Relaxed structures from a DFT study of these cases:
- a 2-atom Cu cluster on monolayer 1T-SnS2
- a single Cu adatom on monolayer 1T-SnS2
- a 3-atom Cu cluster on monolayer 1T-SnS2
- a 4-atom Cu cluster on monolayer 1T-SnS2
- a 5-atom Cu cluster on monolayer 1T-SnS2
- a 6-atom Cu cluster on monolayer 1T-SnS2

They can include metastable forms and reference structures, such as a clean host or a free molecule. Learned potentials proposed many of the starting structures, and made any amorphous part.

A slab (Cu3S32Sn16, net moment 0.6 μB), relaxed in r2SCAN+rVV10:
51
Lattice="14.6212 0 0 7.3106 12.6623 0 0 0 21.4" pbc="T T F"
S 3.671 2.126 1.983
S 7.296 2.127 1.986
S 10.975 2.101 1.995
S 14.608 2.103 1.989
S 5.488 5.279 1.999
S 9.114 5.281 1.986
S 12.798 5.283 2.008
S 16.47 5.282 1.983
S 7.303 8.418 1.986
S 10.944 8.429 2.029
S 14.642 8.423 2.034
S 18.284 8.421 1.986
S 9.146 11.608 2.008
S 12.788 11.634 2.034
S 16.447 11.606 2.011
S 20.1 11.619 1.995
Sn 3.646 0.061 3.442
Sn 7.315 0.058 3.445
Sn 10.92 6.297 3.441
Sn 14.67 6.293 3.442
Sn 9.086 9.474 3.441
Sn 16.501 9.472 3.445
Sn 10.969 0.002 3.462
Sn 14.616 0.004 3.459
Sn 5.482 3.183 3.476
Sn 9.141 3.164 3.463
Sn 12.794 3.159 3.459
Sn 16.446 3.164 3.46
Sn 3.67 6.322 3.476
Sn 7.297 6.324 3.475
Sn 12.793 9.496 3.483
Sn 20.104 9.5 3.463
S 1.828 1.055 4.929
S 5.475 1.061 4.938
S 9.142 1.055 4.932
S 12.789 1.053 4.931
S 3.665 4.226 4.939
S 7.303 4.229 4.938
S 10.967 4.22 4.93
S 14.621 4.221 4.929
S 5.486 7.376 4.938
S 9.13 7.382 4.936
S 16.45 7.377 4.938
S 7.31 10.553 4.93
S 18.278 10.555 4.933
S 12.801 7.267 4.958
S 10.866 10.618 4.958
S 14.727 10.613 4.966
Cu 12.784 8.156 6.925
Cu 11.63 10.163 6.925
Cu 13.944 10.158 6.926

A slab (Cu3S32Sn16), relaxed in r2SCAN+rVV10:
51
Lattice="14.6212 0 0 7.3106 12.6623 0 0 0 21.4" pbc="T T F"
S 3.652 2.136 1.979
S 7.314 2.137 1.979
S 10.957 2.115 1.996
S 14.63 2.116 1.997
S 5.484 5.276 1.992
S 9.116 5.26 1.979
S 12.794 5.276 2
S 16.469 5.26 1.979
S 7.286 8.431 1.979
S 18.301 8.432 1.979
S 10.99 8.455 2.038
S 14.597 8.455 2.037
S 9.139 11.607 2
S 12.793 11.579 2.037
S 16.449 11.607 1.999
S 20.103 11.597 1.996
Sn 3.645 0.06 3.438
Sn 7.321 0.06 3.438
Sn 10.919 6.292 3.439
Sn 14.668 6.292 3.438
Sn 9.081 9.476 3.439
Sn 16.506 9.476 3.438
Sn 10.971 0.003 3.465
Sn 14.616 0.003 3.466
Sn 5.483 3.181 3.472
Sn 9.141 3.163 3.465
Sn 12.793 3.16 3.466
Sn 16.446 3.164 3.465
Sn 3.669 6.324 3.472
Sn 7.297 6.324 3.473
Sn 12.793 9.497 3.492
Sn 20.104 9.501 3.465
S 1.828 1.072 4.938
S 5.482 1.061 4.938
S 9.14 1.072 4.939
S 12.793 1.055 4.941
S 3.643 4.214 4.938
S 7.322 4.215 4.938
S 10.952 4.211 4.939
S 14.636 4.212 4.938
S 5.483 7.4 4.939
S 9.133 7.383 4.939
S 16.453 7.383 4.938
S 7.295 10.545 4.939
S 18.292 10.545 4.939
S 12.794 7.328 4.957
S 10.915 10.582 4.957
S 14.671 10.581 4.956
Cu 12.792 8.16 6.948
Cu 11.636 10.165 6.948
Cu 13.949 10.164 6.945

A slab (Cu3S32Sn16), relaxed in r2SCAN+rVV10:
51
Lattice="14.6212 0 0 7.3106 12.6623 0 0 0 21.4" pbc="T T F"
S 10.764 8.364 1.84
S 14.815 8.352 1.839
S 12.834 11.804 1.821
S 12.802 5.231 1.935
S 7.315 2.095 2.043
S 10.96 2.077 2.019
S 14.608 2.089 1.981
S 3.66 2.155 1.966
S 5.479 5.281 2.02
S 9.112 5.259 2.006
S 16.482 5.267 1.984
S 9.08 11.577 1.997
S 7.307 8.441 2.084
S 18.274 8.456 2.075
S 16.444 11.593 2.083
S 20.085 11.597 2.057
Sn 12.81 9.5 2.71
Sn 3.64 0.077 3.387
Sn 12.796 3.142 3.45
Sn 10.989 6.277 3.37
Sn 14.659 6.281 3.414
Sn 14.608 0.009 3.488
Sn 9.143 3.148 3.491
Sn 5.494 3.172 3.49
Sn 16.437 3.164 3.455
Sn 3.659 6.336 3.51
Sn 7.275 6.3 3.497
Sn 9.099 9.533 3.511
Sn 18.278 12.659 3.536
Sn 16.449 9.504 3.57
Sn 20.091 9.503 3.555
Sn 14.629 12.656 3.552
S 1.814 1.093 4.92
S 5.473 1.073 4.937
S 3.658 4.217 4.943
S 10.973 4.228 4.914
S 14.621 4.202 4.912
S 9.148 1.078 4.994
S 12.806 1.073 4.967
S 7.318 4.222 4.973
S 12.802 7.175 5.004
S 5.485 7.37 5
S 9.232 7.408 4.985
S 16.427 7.363 4.955
S 7.301 10.569 4.997
S 18.288 10.552 5.023
S 10.84 10.77 5.02
S 14.719 10.607 5.085
Cu 12.754 9.44 5.19
Cu 11.036 7.856 6.251
Cu 11.26 10.025 7.026

A slab (Cu3S32Sn16), relaxed in r2SCAN+rVV10:
51
Lattice="14.6212 0 0 7.3106 12.6623 0 0 0 21.4" pbc="T T F"
S 11.139 8.301 1.84
S 7.116 8.375 1.819
S 9.12 11.825 1.837
S 12.828 11.638 1.93
S 3.645 2.147 1.981
S 7.337 2.111 1.979
S 9.193 5.242 1.999
S 5.439 5.256 1.962
S 16.442 5.272 2.022
S 14.652 8.429 2.003
S 18.285 8.454 2.043
S 16.48 11.618 2.019
S 10.984 2.102 2.062
S 14.608 2.103 2.079
S 12.791 5.272 2.091
S 20.119 11.61 2.086
Sn 9.127 9.51 2.708
Sn 7.329 0.015 3.448
Sn 3.681 0.061 3.408
Sn 7.248 6.279 3.382
Sn 12.83 9.541 3.362
Sn 10.968 0.003 3.537
Sn 9.135 3.149 3.491
Sn 5.489 3.157 3.453
Sn 16.443 3.169 3.511
Sn 10.951 6.282 3.519
Sn 14.662 6.318 3.503
Sn 18.264 6.336 3.488
Sn 16.462 9.51 3.493
Sn 12.795 3.152 3.561
Sn 20.107 9.505 3.552
Sn 21.927 12.658 3.572
S 5.497 1.065 4.911
S 3.659 4.225 4.943
S 7.282 4.194 4.92
S 5.475 7.365 4.937
S 14.609 10.556 4.912
S 1.863 1.048 4.955
S 9.116 1.056 4.97
S 12.789 1.061 5.026
S 10.954 4.203 5.002
S 14.638 4.229 5.004
S 9.012 7.168 5.02
S 16.448 7.392 4.974
S 12.734 7.459 4.988
S 18.256 10.549 4.994
S 11.143 10.664 4.997
S 7.223 10.602 5.077
Cu 9.225 9.469 5.192
Cu 11.497 8.838 6.273
Cu 9.547 7.853 7.014

A slab (Cu3S32Sn16, net moment 1 μB), relaxed in r2SCAN+rVV10:
51
Lattice="14.6212 0 0 7.3106 12.6623 0 0 0 21.4" pbc="T T F"
S 10.465 8.149 0.155
S 9.159 11.825 1.849
S 8.998 5.182 1.942
S 12.991 5.207 1.865
S 7.131 8.366 1.928
Sn 9.416 9.373 2.025
S 20.074 11.606 2.049
S 3.684 2.091 2.11
S 7.316 2.102 2.108
S 10.946 2.101 2.054
S 14.617 2.114 2.073
S 5.505 5.285 2.13
S 16.455 5.301 2.111
Sn 11.007 6.673 2.061
S 18.268 8.45 2.102
S 16.421 11.594 2.104
S 14.557 8.465 2.175
S 12.784 11.514 2.18
Sn 10.963 0.005 3.545
Sn 1.836 3.162 3.535
Sn 12.76 3.159 3.532
Sn 21.897 12.647 3.525
Sn 7.334 0.034 3.591
Sn 5.494 3.172 3.578
Sn 9.173 3.181 3.574
Sn 3.675 6.333 3.576
Sn 14.618 6.335 3.605
Sn 7.361 6.361 3.602
Sn 5.5 9.524 3.564
Sn 16.494 9.5 3.59
Sn 10.967 12.632 3.592
Sn 12.949 9.559 3.808
Cu 10.708 8.348 3.964
S 1.811 1.027 4.985
S 5.489 1.054 5.044
S 9.153 1.052 5.031
S 12.791 1.063 4.985
S 3.644 4.21 5.036
S 7.336 4.221 5.025
S 14.604 4.206 4.992
S 5.499 7.413 5.021
S 16.474 7.39 5.046
S 18.274 10.571 5.029
S 10.996 4.072 5.056
Cu 11.024 6.244 5.067
Cu 9.02 9.599 5.101
S 14.726 10.611 5.139
S 7.153 10.674 5.062
S 9.044 7.337 5.238
S 12.928 7.381 5.231
S 11.004 10.609 5.205

A slab (Cu3S32Sn16), relaxed in PBEsol:
51
Lattice="14.5828 0 0 7.2914 12.629 0 0 0 21.3437" pbc="T T F"
S 3.643 2.128 1.955
S 7.295 2.129 1.955
S 10.93 2.109 1.973
S 14.59 2.109 1.973
S 9.095 5.247 1.955
S 16.424 5.247 1.955
S 5.469 5.262 1.966
S 12.76 5.266 1.986
S 7.269 8.41 1.955
S 10.975 8.441 2.042
S 14.545 8.441 2.042
S 18.251 8.41 1.955
S 12.76 11.533 2.042
S 9.118 11.574 1.985
S 16.401 11.574 1.985
S 20.051 11.568 1.973
Sn 3.635 0.064 3.432
Sn 7.302 0.064 3.432
Sn 9.117 3.156 3.446
Sn 16.403 3.156 3.446
Sn 10.887 6.274 3.432
Sn 14.632 6.274 3.432
Sn 9.054 9.449 3.432
Sn 16.466 9.449 3.432
Sn 20.051 9.475 3.446
Sn 10.942 0.003 3.453
Sn 14.577 0.003 3.453
Sn 5.469 3.173 3.454
Sn 12.76 3.151 3.453
Sn 3.66 6.307 3.454
Sn 7.278 6.307 3.454
Sn 12.76 9.472 3.53
S 1.819 1.075 4.933
S 5.468 1.067 4.935
S 9.118 1.075 4.933
S 12.76 1.052 4.936
S 3.633 4.203 4.928
S 7.304 4.203 4.928
S 10.919 4.195 4.933
S 14.6 4.195 4.932
S 5.469 7.381 4.928
S 9.102 7.36 4.935
S 16.418 7.36 4.935
S 7.27 10.516 4.933
S 18.25 10.516 4.933
S 12.76 7.284 4.974
S 10.865 10.566 4.974
S 14.655 10.566 4.974
Cu 12.758 8.136 6.939
Cu 11.603 10.139 6.938
Cu 13.915 10.138 6.937

A slab (Cu3S32Sn16), relaxed in rev-vdW-DF2:
51
Lattice="14.7316 0 0 7.3658 12.7579 0 0 0 21.5616" pbc="T T F"
S 11.041 2.131 2.003
S 14.74 2.131 2.002
S 3.679 2.157 1.982
S 7.369 2.157 1.982
S 5.524 5.316 1.993
S 9.183 5.298 1.983
S 12.89 5.315 2.007
S 16.598 5.298 1.982
S 7.339 8.493 1.982
S 18.443 8.492 1.982
S 9.207 11.695 2.007
S 16.574 11.695 2.007
S 20.256 11.686 2.003
S 11.079 8.523 2.051
S 14.701 8.521 2.051
S 12.889 11.66 2.051
Sn 11.055 0.004 3.494
Sn 14.726 0.004 3.494
Sn 3.671 0.066 3.462
Sn 7.377 0.066 3.461
Sn 5.524 3.207 3.497
Sn 9.211 3.188 3.489
Sn 12.89 3.183 3.495
Sn 16.569 3.188 3.49
Sn 10.998 6.337 3.462
Sn 14.783 6.336 3.462
Sn 3.698 6.37 3.497
Sn 7.35 6.37 3.496
Sn 9.146 9.545 3.462
Sn 16.635 9.545 3.461
Sn 12.89 9.569 3.533
Sn 20.256 9.572 3.489
S 1.841 1.082 4.986
S 5.524 1.072 4.982
S 9.208 1.082 4.985
S 12.89 1.063 4.993
S 3.67 4.245 4.983
S 7.379 4.245 4.983
S 11.033 4.242 4.985
S 14.748 4.242 4.986
S 9.199 7.437 4.982
S 12.891 7.37 5.004
S 16.581 7.438 4.982
S 5.524 7.457 4.983
S 7.349 10.623 4.985
S 18.431 10.623 4.985
S 10.986 10.668 5.004
S 14.795 10.668 5.003
Cu 12.889 8.217 7.01
Cu 11.72 10.244 7.01
Cu 14.059 10.243 7.008

A slab (Cu3S32Sn16), relaxed in PBEsol:
51
Lattice="14.5828 0 0 7.2914 12.629 0 0 0 21.3437" pbc="T T F"
S 11.104 8.272 1.841
S 7.098 8.354 1.809
S 9.094 11.799 1.82
S 5.426 5.242 1.935
S 12.795 11.608 1.914
S 3.637 2.144 1.951
S 7.32 2.107 1.965
S 10.955 2.097 2.05
S 9.175 5.229 1.995
S 16.398 5.259 1.991
S 14.611 8.407 1.982
S 18.24 8.435 2.018
S 16.438 11.589 2.006
S 14.567 2.096 2.054
S 12.751 5.264 2.078
S 20.065 11.579 2.072
Sn 9.102 9.491 2.71
Sn 7.31 0.015 3.442
Sn 3.672 0.07 3.389
Sn 5.476 3.149 3.44
Sn 7.224 6.257 3.371
Sn 12.798 9.516 3.356
Sn 10.939 0.003 3.534
Sn 9.112 3.139 3.491
Sn 16.401 3.161 3.489
Sn 10.925 6.261 3.53
Sn 14.63 6.299 3.485
Sn 18.217 6.32 3.466
Sn 16.418 9.485 3.483
Sn 20.049 9.478 3.541
Sn 14.578 0.001 3.559
Sn 12.762 3.143 3.554
S 1.862 1.049 4.946
S 5.479 1.059 4.909
S 3.649 4.215 4.931
S 7.262 4.185 4.923
S 5.458 7.342 4.93
S 14.566 10.527 4.914
S 9.089 1.05 4.976
S 12.761 1.054 5.028
S 10.925 4.185 5.012
S 14.606 4.217 4.995
S 8.98 7.159 5.026
S 12.707 7.435 4.996
S 16.408 7.369 4.965
S 18.21 10.518 4.996
S 11.099 10.634 4.991
S 7.213 10.571 5.068
Cu 9.187 9.451 5.194
Cu 11.46 8.806 6.219
Cu 9.52 7.828 7.005

A slab (Cu3S32Sn16), relaxed in rev-vdW-DF2:
51
Lattice="14.7316 0 0 7.3658 12.7579 0 0 0 21.5616" pbc="T T F"
S 7.161 8.438 1.821
S 11.229 8.356 1.844
S 9.185 11.925 1.839
S 12.925 11.726 1.941
S 7.393 2.128 1.992
S 3.673 2.164 1.987
S 5.478 5.294 1.967
S 9.267 5.282 2.013
S 16.57 5.309 2.022
S 14.763 8.494 2.006
S 18.425 8.518 2.047
S 16.602 11.709 2.029
S 11.063 2.12 2.072
S 14.719 2.118 2.084
S 12.887 5.312 2.094
S 20.27 11.698 2.094
Sn 9.198 9.583 2.709
Sn 3.707 0.066 3.432
Sn 7.297 6.325 3.405
Sn 12.928 9.611 3.388
Sn 7.385 0.015 3.48
Sn 5.532 3.18 3.484
Sn 9.204 3.173 3.526
Sn 16.568 3.191 3.537
Sn 11.042 6.326 3.548
Sn 14.783 6.36 3.518
Sn 18.403 6.385 3.512
Sn 16.585 9.582 3.519
Sn 11.05 0.004 3.565
Sn 14.725 -0.001 3.598
Sn 12.892 3.174 3.588
Sn 20.254 9.577 3.578
S 1.876 1.056 5.001
S 5.537 1.071 4.961
S 9.185 1.062 5.021
S 7.337 4.229 4.971
S 3.687 4.258 4.988
S 14.751 4.26 5.046
S 5.515 7.421 4.982
S 16.574 7.446 5.016
S 12.833 7.513 5.034
S 14.718 10.633 4.959
S 18.392 10.629 5.041
S 11.22 10.732 5.049
S 12.886 1.069 5.073
S 11.04 4.234 5.052
S 9.082 7.232 5.068
S 7.271 10.686 5.125
Cu 9.271 9.555 5.227
Cu 11.584 8.886 6.323
Cu 9.591 7.909 7.09

A slab (Cu4S32Sn16), relaxed in r2SCAN+rVV10:
52
Lattice="14.6212 0 0 7.3106 12.6623 0 0 0 21.4" pbc="T T F"
S 7.564 1.96 1.732
S 3.36 2.058 1.664
S 5.478 5.578 1.879
S 9.06 11.548 1.928
S 12.832 11.505 1.941
S 11.016 2.122 1.983
S 14.609 2.135 2.006
S 9.136 5.333 2.011
S 10.978 8.416 2.044
S 16.477 11.565 2.05
S 20.112 11.574 2.009
S 12.818 5.335 2.069
S 16.445 5.332 2.093
S 7.299 8.434 2.062
S 18.27 8.432 2.132
S 14.61 8.469 2.169
Sn 5.445 3.15 2.592
Sn 10.877 12.645 3.24
Sn 14.605 12.641 3.326
Sn 9.186 3.206 3.351
Sn 14.608 0.013 3.457
Sn 12.815 3.187 3.495
Sn 16.447 3.177 3.475
Sn 10.983 6.337 3.535
Sn 7.312 6.354 3.529
Sn 9.129 9.478 3.503
Sn 12.74 9.479 3.546
Sn 18.337 12.648 3.451
Sn 3.651 6.319 3.596
Sn 14.623 6.344 3.604
Sn 5.492 9.489 3.553
Sn 16.489 9.495 3.628
S 5.308 0.863 4.854
S 1.832 1.038 4.866
S 12.799 1.046 4.948
S 9.138 1.079 4.904
S 10.965 4.205 4.941
S 10.932 10.587 4.908
S 3.559 4.237 5.041
S 14.627 4.204 4.994
S 5.502 7.358 5.024
S 9.144 7.374 4.991
S 12.772 7.406 5.048
S 7.315 10.582 4.964
S 18.34 10.599 5.03
Cu 5.525 3.119 5.102
S 7.519 4.176 5.061
S 16.453 7.385 5.082
S 14.661 10.659 5.061
Cu 7.719 2.294 6.341
Cu 15.07 12.511 6.351
Cu 5.866 1.081 6.955

A slab (Cu4S32Sn16), relaxed in r2SCAN+rVV10:
52
Lattice="14.6212 0 0 7.3106 12.6623 0 0 0 21.4" pbc="T T F"
S 3.636 2.113 1.938
S 7.346 2.319 1.905
S 5.507 5.348 1.928
S 16.411 5.262 1.938
S 12.63 11.516 1.876
S 14.592 2.107 2.015
S 12.78 5.242 2.017
S 7.304 8.443 2.012
S 10.918 8.443 2.038
S 14.638 8.423 1.957
S 18.304 8.463 1.971
S 16.629 11.526 1.952
S 9.128 11.552 2.049
S 10.943 2.092 2.11
S 9.14 5.264 2.068
S 20.1 11.613 2.075
Sn 7.28 0.029 3.074
Sn 5.462 3.279 3.332
Sn 3.612 0.014 3.41
Sn 16.436 3.176 3.422
Sn 14.621 6.311 3.433
Sn 18.259 6.344 3.404
Sn 12.805 9.457 3.384
Sn 16.496 9.463 3.424
Sn 14.608 0.008 3.519
Sn 12.79 3.155 3.521
Sn 7.312 6.342 3.492
Sn 10.968 6.305 3.511
Sn 5.486 9.494 3.508
Sn 9.081 9.451 3.488
Sn 9.123 3.165 3.572
Sn 18.282 12.646 3.58
S 1.835 1.065 4.916
S 5.265 1.294 4.864
S 7.248 4.233 4.943
S 14.635 4.223 4.931
S 3.65 4.259 4.853
S 5.489 7.381 4.931
S 12.799 7.381 4.91
S 16.456 7.364 4.885
S 12.824 1.053 5.005
S 10.972 4.222 5.003
S 9.132 7.409 4.982
S 7.341 10.526 4.985
S 18.274 10.502 4.983
S 11.128 10.622 4.994
S 14.639 10.207 5.059
S 9.361 1.127 5.198
Cu 15.057 12.354 5.694
Cu 12.892 11.222 6.265
Cu 5.912 0.855 6.839
Cu 14.318 11.931 8.037

A slab (Cu4S32Sn16), relaxed in r2SCAN+rVV10:
52
Lattice="14.6212 0 0 7.3106 12.6623 0 0 0 21.4" pbc="T T F"
S 19.92 11.513 1.833
S 14.646 2.348 1.868
S 12.809 5.343 1.946
S 9.354 11.499 1.906
S 7.285 2.104 2.033
S 10.947 2.117 1.954
S 5.473 5.238 2.018
S 9.106 5.259 1.961
S 7.334 8.414 1.951
S 14.611 8.446 2.021
S 18.226 8.44 2.027
S 10.992 8.457 1.988
S 3.64 2.092 2.1
S 16.448 5.264 2.063
S 12.792 11.615 2.086
S 16.441 11.561 2.062
Sn 14.616 0.016 2.913
Sn 10.932 0.021 3.42
Sn 9.123 3.176 3.448
Sn 12.774 3.274 3.351
Sn 7.307 6.308 3.444
Sn 10.95 6.343 3.435
Sn 5.496 9.453 3.363
Sn 9.179 9.46 3.431
Sn 7.298 0.009 3.543
Sn 5.477 3.156 3.529
Sn 3.658 6.303 3.509
Sn 14.623 6.343 3.497
Sn 12.793 9.498 3.521
Sn 16.396 9.454 3.494
Sn 16.436 3.162 3.562
Sn 10.967 12.653 3.58
S 9.159 1.067 4.941
S 12.645 1.251 4.867
S 10.966 4.243 4.883
S 14.565 4.23 4.945
S 5.487 7.389 4.91
S 9.132 7.372 4.906
S 5.499 1.06 5.019
S 3.659 4.221 5.004
S 7.319 4.224 4.95
S 12.803 7.386 4.95
S 16.444 7.409 4.985
S 7.301 10.26 5.023
S 10.946 10.513 4.987
S 14.65 10.524 4.999
S 18.424 10.61 4.978
S 2.003 1.132 5.162
Cu 7.546 12.488 5.514
Cu 20.165 11.153 6.283
Cu 13.03 0.777 6.905
Cu 7.055 11.917 7.922

A slab (Cu4S32Sn16), relaxed in r2SCAN+rVV10:
52
Lattice="14.6212 0 0 7.3106 12.6623 0 0 0 21.4" pbc="T T F"
S 8.863 5.117 1.846
S 13.06 5.137 1.788
S 10.979 8.742 1.788
S 3.638 2.1 2.001
S 10.966 2.097 2.016
S 14.65 2.086 1.997
S 16.46 5.286 2.047
S 7.298 8.449 2.015
S 14.638 8.451 2.04
S 18.276 8.456 2.049
S 9.131 11.645 1.997
S 12.808 11.612 2.048
S 16.461 11.6 2.05
S 20.088 11.598 2.019
S 7.301 2.088 2.053
S 5.458 5.279 2.052
Sn 10.982 6.341 2.615
Sn 12.85 3.136 3.427
Sn 9.141 9.56 3.427
Sn 5.419 3.129 3.467
Sn 9.144 3.122 3.467
Sn 16.449 3.169 3.495
Sn 14.619 6.34 3.503
Sn 18.263 6.34 3.528
Sn 7.275 6.358 3.467
Sn 12.8 9.491 3.504
Sn 16.453 9.499 3.525
Sn 20.095 9.51 3.507
Sn 14.622 12.647 3.528
Sn 18.283 12.647 3.507
Sn 10.969 12.661 3.495
Sn 21.927 12.66 3.488
S 12.809 1.051 4.944
S 7.269 4.197 4.95
S 14.611 4.213 4.943
S 10.953 10.546 4.943
S 7.315 10.567 4.943
S 1.837 1.061 4.954
S 5.458 1.06 4.978
S 9.143 1.055 4.979
S 11.022 4.046 5.008
S 3.646 4.197 4.977
S 5.485 7.391 4.978
S 16.456 7.388 4.986
S 9.015 7.522 5.007
S 12.93 7.465 5.047
S 14.626 10.557 4.986
S 18.284 10.556 4.991
Cu 10.995 6.348 5.103
Cu 8.038 4.641 6.917
Cu 10.356 4.65 6.977
Cu 9.204 6.645 6.977

A slab (Cu4S32Sn16), relaxed in r2SCAN+rVV10:
52
Lattice="14.6212 0 0 7.3106 12.6623 0 0 0 21.4" pbc="T T F"
S 3.572 2.155 1.832
S 7.394 2.156 1.833
S 12.793 11.497 1.818
S 5.483 5.36 1.892
S 9.144 5.27 2.036
S 16.442 5.271 2.033
S 10.94 8.408 2.009
S 14.647 8.407 2.009
S 7.296 8.491 2.036
S 18.292 8.491 2.034
S 9.057 11.572 1.991
S 16.529 11.571 1.989
S 11 2.091 2.084
S 14.587 2.088 2.083
S 12.794 5.236 2.076
S 20.104 11.621 2.121
Sn 5.483 3.178 3.093
Sn 10.96 12.602 3.237
Sn 14.628 12.602 3.238
Sn 9.178 3.157 3.438
Sn 16.41 3.158 3.434
Sn 12.794 9.471 3.423
Sn 10.969 6.33 3.524
Sn 14.619 6.33 3.524
Sn 7.305 6.393 3.457
Sn 18.283 6.393 3.454
Sn 9.15 9.486 3.509
Sn 16.437 9.486 3.507
Sn 12.793 3.168 3.59
Sn 20.104 9.513 3.564
Sn 18.288 12.643 3.601
Sn 21.919 12.643 3.6
S 5.483 1.066 4.689
S 3.759 4.179 4.882
S 7.207 4.18 4.884
S 10.993 10.574 4.879
S 14.594 10.573 4.879
S 2.044 1.148 5.007
S 8.921 1.149 5.011
S 10.93 4.216 5.005
S 14.658 4.214 5.003
S 5.483 7.392 4.985
S 9.131 7.392 4.979
S 12.793 7.411 4.969
S 16.457 7.391 4.977
S 7.336 10.518 5.034
S 18.251 10.515 5.034
S 12.795 1.068 5.078
Cu 3.887 2.02 6.112
Cu 7.077 2.02 6.113
Cu 5.482 3.852 6.342
Cu 5.481 2.167 7.928

A slab (Cu4S32Sn16), relaxed in r2SCAN+rVV10:
52
Lattice="14.6212 0 0 7.3106 12.6623 0 0 0 21.4" pbc="T T F"
S 3.579 2.152 1.763
S 7.378 2.282 1.837
S 12.678 11.463 1.839
S 14.565 2.127 1.934
S 16.404 5.317 1.932
S 12.754 5.299 2.048
S 5.533 5.368 1.96
S 18.294 8.454 2.032
S 9.085 11.517 1.962
S 16.623 11.506 1.958
S 20.103 11.584 2.034
S 10.955 2.112 2.052
S 9.113 5.286 2.141
S 7.315 8.435 2.067
S 10.945 8.46 2.142
S 14.612 8.45 2.052
Sn 7.275 0.021 3.047
Sn 3.592 0.025 3.214
Sn 5.427 3.209 3.209
Sn 16.422 3.182 3.337
Sn 14.606 0.022 3.438
Sn 18.248 6.333 3.435
Sn 9.151 3.139 3.534
Sn 12.791 3.169 3.486
Sn 14.617 6.331 3.486
Sn 5.487 9.493 3.539
Sn 9.097 9.477 3.546
Sn 12.824 9.499 3.54
Sn 16.481 9.48 3.522
Sn 18.306 12.641 3.521
Sn 10.974 6.326 3.602
Sn 7.305 6.37 3.555
S 1.833 1.063 4.797
S 5.134 1.263 4.807
S 3.651 4.216 4.796
S 12.848 1.054 4.947
S 14.65 4.204 4.907
S 16.478 7.339 4.947
S 7.23 3.986 4.999
S 10.977 4.206 5.009
S 5.478 7.355 4.986
S 12.811 7.383 5.01
S 18.317 10.529 5.008
S 7.339 10.569 4.985
S 11.135 10.742 5.003
S 9.118 7.4 5.063
S 9.435 1.14 5.168
S 14.699 10.253 5.169
Cu 15.097 12.389 5.65
Cu 6.945 1.959 6.064
Cu 12.745 11.996 6.067
Cu 6.788 0.3 7.753

A slab (Cu4S32Sn16), relaxed in r2SCAN+rVV10:
52
Lattice="14.6212 0 0 7.3106 12.6623 0 0 0 21.4" pbc="T T F"
S 9.231 5.172 1.618
S 11.156 8.401 1.608
S 6.974 8.573 1.638
S 13.029 5.131 1.759
S 11.003 2.104 1.947
S 14.71 2.028 2.036
S 7.255 2.09 1.975
S 16.592 5.212 1.997
S 14.604 8.425 1.993
S 12.767 11.634 2.022
S 16.417 11.615 1.987
S 9.155 11.664 2.026
S 3.692 2.074 2.108
S 5.488 5.253 2.082
S 18.225 8.432 2.054
S 20.097 11.65 2.053
Sn 11.133 6.228 2.834
Sn 9.064 9.282 2.91
Sn 7.483 6.423 3.155
Sn 9.124 3.136 3.317
Sn 14.764 6.278 3.323
Sn 12.876 3.086 3.384
Sn 12.757 9.534 3.42
Sn 1.882 3.128 3.537
Sn 16.435 9.512 3.491
Sn 20.071 9.527 3.491
Sn 14.628 12.656 3.485
Sn 18.261 12.657 3.475
Sn 5.51 3.162 3.568
Sn 3.702 6.344 3.559
Sn 7.324 12.609 3.585
Sn 10.962 12.618 3.602
S 10.82 4.492 4.715
S 12.586 7.342 4.708
S 9.172 1.089 4.887
S 14.588 4.264 4.882
S 16.364 7.352 4.943
S 14.6 10.525 4.929
S 18.22 10.605 4.947
S 5.53 1.048 5
S 1.822 1.058 5.039
S 12.763 1.135 4.96
S 7.492 4.08 4.984
S 3.671 4.23 5.023
S 7.149 10.614 5.106
S 11.075 10.554 5.072
S 5.177 7.63 5.173
Cu 9.072 9.403 5.454
Cu 7.27 7.362 5.611
Cu 9.076 5.647 5.733
Cu 10.772 7.564 5.827
S 8.96 7.565 6.965

A slab (Cu4S32Sn16), relaxed in PBEsol:
52
Lattice="14.5828 0 0 7.2914 12.629 0 0 0 21.3437" pbc="T T F"
S 13.031 5.117 1.775
S 10.947 8.727 1.775
S 8.832 5.099 1.863
S 3.629 2.095 1.963
S 7.292 2.091 2.041
S 10.932 2.095 2.015
S 14.606 2.081 1.965
S 5.457 5.27 2.041
S 16.416 5.275 2.016
S 7.279 8.42 2.014
S 14.603 8.431 2.02
S 18.23 8.437 2.036
S 9.105 11.609 1.965
S 12.776 11.578 2.016
S 16.422 11.569 2.036
S 20.03 11.565 2.005
Sn 10.958 6.326 2.618
Sn 5.4 3.117 3.447
Sn 12.823 3.124 3.419
Sn 9.116 9.543 3.418
Sn 9.118 3.111 3.485
Sn 16.405 3.16 3.465
Sn 7.253 6.341 3.485
Sn 14.585 6.321 3.486
Sn 18.214 6.322 3.516
Sn 12.767 9.47 3.486
Sn 16.409 9.474 3.519
Sn 20.041 9.485 3.507
Sn 10.939 12.627 3.465
Sn 14.583 12.613 3.516
Sn 18.235 12.613 3.507
Sn 21.87 12.627 3.47
S 1.836 1.06 4.935
S 12.78 1.051 4.944
S 14.58 4.199 4.933
S 7.3 10.542 4.944
S 10.926 10.526 4.933
S 9.118 1.045 4.989
S 5.435 1.054 4.964
S 11.004 4.049 5.014
S 3.631 4.179 4.963
S 7.232 4.176 4.964
S 5.464 7.374 4.989
S 12.89 7.442 5.028
S 16.406 7.365 4.984
S 9.008 7.505 5.013
S 14.582 10.525 4.984
S 18.234 10.527 4.998
Cu 10.97 6.334 5.109
Cu 8.005 4.623 6.909
Cu 10.323 4.63 6.966
Cu 9.171 6.627 6.966
